Relaxed surfaces of SiN (P63/mmc)

Miller indices refer to the conventional cell with roughly a = 2.9 Å, c = 13.1 Å. A slab's termination, or an adsorbate's site, needn't be the most stable one. Unless it was free, the lattice is the bulk crystal's, which may come from another functional.

A (0001) slab (4 N and 4 Si atoms), relaxed in r2SCAN:
8
Lattice="2.8861 0 0 -1.4431 2.4995 0 0 0 23.8815" pbc="T T F"
N 0 1.666 6.859
Si 1.443 0.833 7.399
Si 1.443 0.833 9.822
N 0 1.666 10.36
N 1.443 0.833 13.522
Si 0 1.666 14.059
Si 0 1.666 16.483
N 1.443 0.833 17.022
